Relaxed structures: Fm-3m HfC(100) on P-3m1 Ta2C(01-11)

10 cells of HfC(100) on 6 of Ta2C(01-11), with [010] along [2-1-10]; the film is strained by +2.6% and −4.9% in the plane and +0.4% along its normal. The learned potential PET-MAD placed the film on the substrate, for up to three pairs of terminations. DFT then relaxed up to 6 Å on each side of the interface, with the rest of the substrate held and the rest of the film rigid, and the same atoms of each slab alone.

The interface (80 C, 50 Hf and 60 Ta atoms), relaxed in r2SCAN+rVV10:
190
Lattice="-9.3079 0 0 3.1026 -11.2384 0 0 0 34.56" pbc="T T F"
C -6.204 -6.011 6.647
C -3.102 -6.011 6.647
C 0.001 -6.011 6.647
C -7.756 -0.392 6.647
C -4.653 -0.392 6.647
C -1.55 -0.392 6.647
Ta -6.203 -10.177 6.69
Ta -3.1 -10.177 6.69
Ta 0.002 -10.177 6.69
Ta -7.754 -4.558 6.69
Ta -4.652 -4.558 6.69
Ta -1.549 -4.558 6.69
Ta -4.654 -7.498 6.949
Ta -1.552 -7.498 6.949
Ta 1.551 -7.498 6.949
Ta -6.206 -1.879 6.949
Ta -3.103 -1.879 6.949
Ta 0 -1.879 6.949
Ta -6.205 -5.855 8.95
Ta -3.103 -5.855 8.95
Ta 0 -5.855 8.95
Ta -7.756 -0.236 8.95
Ta -4.654 -0.236 8.95
Ta -1.551 -0.236 8.95
C -4.654 -7.378 9.068
C -1.551 -7.378 9.068
C 1.551 -7.378 9.068
C -6.205 -1.758 9.068
C -3.103 -1.758 9.068
C 0 -1.758 9.068
Ta -6.207 -8.909 9.247
Ta -3.104 -8.909 9.247
Ta -0.002 -8.909 9.247
Ta -7.758 -3.29 9.247
Ta -4.655 -3.29 9.247
Ta -1.553 -3.29 9.247
Ta -4.654 -7.141 11.252
Ta -1.551 -7.141 11.252
Ta 1.551 -7.141 11.252
Ta -6.205 -1.522 11.252
Ta -3.103 -1.522 11.252
Ta 0 -1.522 11.252
C -6.205 -8.669 11.44
C -3.103 -8.669 11.44
C 0 -8.669 11.44
C -7.757 -3.05 11.44
C -4.654 -3.05 11.44
C -1.551 -3.05 11.44
Ta -4.654 -10.197 11.628
Ta -1.551 -10.197 11.628
Ta 1.551 -10.197 11.628
Ta -6.205 -4.578 11.628
Ta -3.103 -4.578 11.628
Ta 0 -4.578 11.628
Ta -6.199 -8.445 13.648
Ta -3.108 -8.438 13.599
Ta 0.026 -8.438 13.617
Ta -7.765 -2.822 13.635
Ta -4.661 -2.81 13.629
Ta -1.545 -2.814 13.636
C -4.643 -9.973 13.822
C -1.546 -9.977 13.79
C 1.552 -9.969 13.837
C 0.007 -4.355 13.804
C -6.217 -4.335 13.829
C -3.121 -4.34 13.795
Ta -4.692 -5.871 13.937
Ta -1.568 -5.874 13.94
Ta 1.566 -5.887 13.959
Ta -6.19 -0.271 13.97
Ta -3.107 -0.263 13.965
Ta 0.001 -0.23 13.953
Ta -1.547 -9.688 15.892
Ta -4.571 -9.825 16.018
Ta -3.13 -4.172 15.98
Ta -0.051 -4.224 15.973
Ta 1.515 -9.846 16.075
C -7.694 -5.681 16.138
C -4.734 -5.687 16.088
C -1.607 -5.67 16.126
Ta -6.221 -4.165 16.06
Ta -3.126 -7.12 16.198
C -6.171 -0.06 16.238
C -3.074 -0.062 16.186
C -9.292 -0.005 16.156
Ta -0.031 -7.086 16.266
Ta -1.433 -1.657 16.263
Ta -7.828 -1.554 16.269
Ta -6.205 -7.262 16.429
Ta -4.595 -1.423 16.469
C -1.583 -8.067 17.721
C -1.778 -3.377 17.682
C -6.552 -3.429 18.505
Hf -1.74 -5.612 18.554
Hf -6.087 -10.185 18.739
C 0.945 -10.173 18.732
C -6.246 -7.82 18.659
C -3.984 -5.654 18.724
C 0.501 -5.711 18.674
Hf 0.462 -3.365 18.727
C -4.42 -1.168 18.687
C 0.276 -1.192 18.659
Hf -1.429 -10.173 18.788
C -3.823 -10.123 18.769
Hf 0.81 -7.974 18.788
Hf -3.984 -7.925 18.785
Hf -4.288 -3.435 18.755
Hf -6.712 -1.092 18.841
Hf -2.139 -1.097 18.847
Hf -6.471 -5.622 18.861
C -6.102 -10.142 21.027
C -1.447 -10.127 20.991
C -3.911 -7.892 21.02
C 0.715 -7.902 21.022
Hf -4.039 -5.654 21.038
C -1.751 -5.65 21.006
C -6.422 -5.638 21.03
Hf 0.521 -5.647 21.026
C -4.225 -3.407 21.003
C 0.397 -3.405 20.987
C -6.721 -1.164 21.034
C -2.068 -1.171 21.024
Hf -3.787 -10.127 21.056
Hf 0.895 -10.129 21.068
Hf -6.25 -7.895 21.067
Hf -6.571 -3.397 21.083
Hf -4.394 -1.173 21.07
Hf 0.26 -1.163 21.053
Hf -1.598 -7.887 21.152
Hf -1.912 -3.407 21.153
Hf -6.1 -10.144 23.364
C -3.773 -10.143 23.364
Hf -1.446 -10.144 23.364
C 0.881 -10.143 23.364
C -6.255 -7.895 23.364
Hf -3.929 -7.897 23.364
C -1.601 -7.895 23.364
Hf 0.725 -7.897 23.364
Hf -6.411 -5.649 23.364
C -4.083 -5.648 23.364
Hf -1.757 -5.649 23.364
C 0.571 -5.648 23.364
C -6.565 -3.4 23.364
Hf -4.239 -3.401 23.364
C -1.911 -3.4 23.364
Hf 0.415 -3.401 23.364
Hf -6.721 -1.154 23.364
C -4.394 -1.152 23.364
Hf -2.067 -1.154 23.364
C 0.26 -1.152 23.364
Hf -3.772 -10.144 25.646
Hf 0.882 -10.144 25.646
Hf -6.254 -7.896 25.646
Hf -1.6 -7.896 25.646
Hf -4.082 -5.648 25.646
Hf 0.572 -5.648 25.646
Hf -6.564 -3.401 25.646
Hf -1.91 -3.401 25.646
Hf -4.392 -1.153 25.646
Hf 0.262 -1.153 25.646
C -6.101 -10.144 25.703
C -1.447 -10.144 25.703
C -3.929 -7.896 25.703
C 0.725 -7.896 25.703
C -6.411 -5.649 25.703
C -1.757 -5.649 25.703
C -4.24 -3.401 25.703
C 0.414 -3.401 25.703
C -6.722 -1.153 25.703
C -2.068 -1.153 25.703
Hf -6.101 -10.144 27.912
Hf -1.447 -10.144 27.912
Hf -3.929 -7.896 27.912
Hf 0.725 -7.896 27.912
Hf -6.411 -5.648 27.912
Hf -1.757 -5.648 27.912
Hf -4.239 -3.401 27.912
Hf 0.415 -3.401 27.912
Hf -6.721 -1.153 27.912
Hf -2.067 -1.153 27.912
C -3.772 -10.144 27.993
C 0.882 -10.144 27.993
C -6.254 -7.897 27.993
C -1.6 -7.897 27.993
C -4.082 -5.649 27.993
C 0.572 -5.649 27.993
C -6.564 -3.401 27.993
C -1.911 -3.401 27.993
C -4.393 -1.154 27.993
C 0.261 -1.154 27.993

The strained slab of Fm-3m HfC(100) alone (50 C and 50 Hf atoms), relaxed in r2SCAN+rVV10:
100
Lattice="-9.3079 0 0 3.1026 -11.2384 0 0 0 22.4" pbc="T T F"
Hf -6.017 -10.004 6.63
C -3.69 -10.004 6.551
Hf -1.363 -10.004 6.63
C 0.964 -10.004 6.551
C -6.172 -7.756 6.551
Hf -3.845 -7.756 6.63
C -1.518 -7.756 6.551
Hf 0.809 -7.756 6.63
Hf -6.327 -5.508 6.63
C -4 -5.508 6.551
Hf -1.673 -5.508 6.63
C 0.654 -5.508 6.551
C -6.482 -3.261 6.551
Hf -4.155 -3.261 6.63
C -1.828 -3.261 6.551
Hf 0.499 -3.261 6.63
C -8.964 -1.013 6.551
Hf -6.637 -1.013 6.63
C -4.31 -1.013 6.551
Hf -1.984 -1.013 6.63
C -6.017 -10.004 8.861
Hf -3.69 -10.004 8.898
C -1.363 -10.004 8.861
Hf 0.964 -10.004 8.898
Hf -6.172 -7.756 8.898
C -3.845 -7.756 8.861
Hf -1.518 -7.756 8.898
C 0.809 -7.756 8.861
C -6.327 -5.508 8.861
Hf -4 -5.508 8.898
C -1.673 -5.508 8.861
Hf 0.654 -5.508 8.898
Hf -6.482 -3.261 8.898
C -4.155 -3.261 8.861
Hf -1.828 -3.261 8.898
C 0.498 -3.261 8.861
Hf -8.964 -1.013 8.898
C -6.638 -1.013 8.861
Hf -4.31 -1.013 8.898
C -1.984 -1.013 8.861
Hf -6.017 -10.004 11.201
C -3.689 -10.003 11.201
Hf -1.363 -10.004 11.201
C 0.965 -10.003 11.201
C -6.171 -7.755 11.201
Hf -3.845 -7.756 11.201
C -1.518 -7.755 11.201
Hf 0.809 -7.756 11.201
Hf -6.327 -5.509 11.201
C -4 -5.508 11.201
Hf -1.673 -5.509 11.201
C 0.654 -5.508 11.201
C -6.482 -3.26 11.201
Hf -4.155 -3.261 11.201
C -1.828 -3.26 11.201
Hf 0.499 -3.261 11.201
C -8.964 -1.012 11.201
Hf -6.637 -1.014 11.201
C -4.31 -1.012 11.201
Hf -1.984 -1.014 11.201
C -6.018 -10.004 13.54
Hf -3.688 -10.004 13.483
C -1.364 -10.004 13.54
Hf 0.966 -10.004 13.483
Hf -6.17 -7.756 13.483
C -3.846 -7.756 13.54
Hf -1.516 -7.756 13.483
C 0.808 -7.756 13.54
C -6.328 -5.508 13.54
Hf -3.998 -5.508 13.483
C -1.674 -5.508 13.54
Hf 0.656 -5.508 13.483
Hf -6.48 -3.26 13.483
C -4.156 -3.261 13.54
Hf -1.827 -3.26 13.483
C 0.498 -3.261 13.54
Hf -8.963 -1.013 13.483
C -6.638 -1.013 13.54
Hf -4.309 -1.013 13.483
C -1.984 -1.013 13.54
Hf -6.017 -10.004 15.749
Hf -1.363 -10.004 15.749
Hf -3.845 -7.756 15.749
Hf 0.809 -7.756 15.749
Hf -6.328 -5.508 15.749
Hf -1.674 -5.508 15.749
Hf -4.156 -3.261 15.749
Hf 0.498 -3.261 15.749
Hf -6.638 -1.013 15.749
Hf -1.984 -1.013 15.749
C -3.689 -10.004 15.83
C 0.965 -10.004 15.83
C -6.171 -7.756 15.83
C -1.517 -7.756 15.83
C -3.999 -5.509 15.83
C 0.655 -5.509 15.83
C -6.481 -3.261 15.83
C -1.827 -3.261 15.83
C -8.963 -1.013 15.83
C -4.309 -1.013 15.83
